Relaxed crystal structures

Rh7Ir3 (C2/m), relaxed in r2SCAN:
{"group": "C2/m", "cell": {"a": 13.745, "b": 3.811, "c": 5.392, "beta": 101.24}, "sites": [["Rh", "2a", 0, 0, 0], ["Rh", "4i", 0.1994, 0, 0.5995], ["Rh", "4i", 0.3995, 0, 0.1997], ["Rh", "4i", 0.4009, 0, 0.7009], ["Ir", "2c", 0, 0, 0.5], ["Ir", "4i", 0.2012, 0, 0.1003]]}

Rh7Ir3 (C2/m), relaxed in PBEsol:
{"group": "C2/m", "cell": {"a": 13.679, "b": 3.792, "c": 5.366, "beta": 101.24}, "sites": [["Rh", "2a", 0, 0, 0], ["Rh", "4i", 0.1995, 0, 0.5996], ["Rh", "4i", 0.3996, 0, 0.1998], ["Rh", "4i", 0.4009, 0, 0.7008], ["Ir", "2c", 0, 0, 0.5], ["Ir", "4i", 0.201, 0, 0.1003]]}
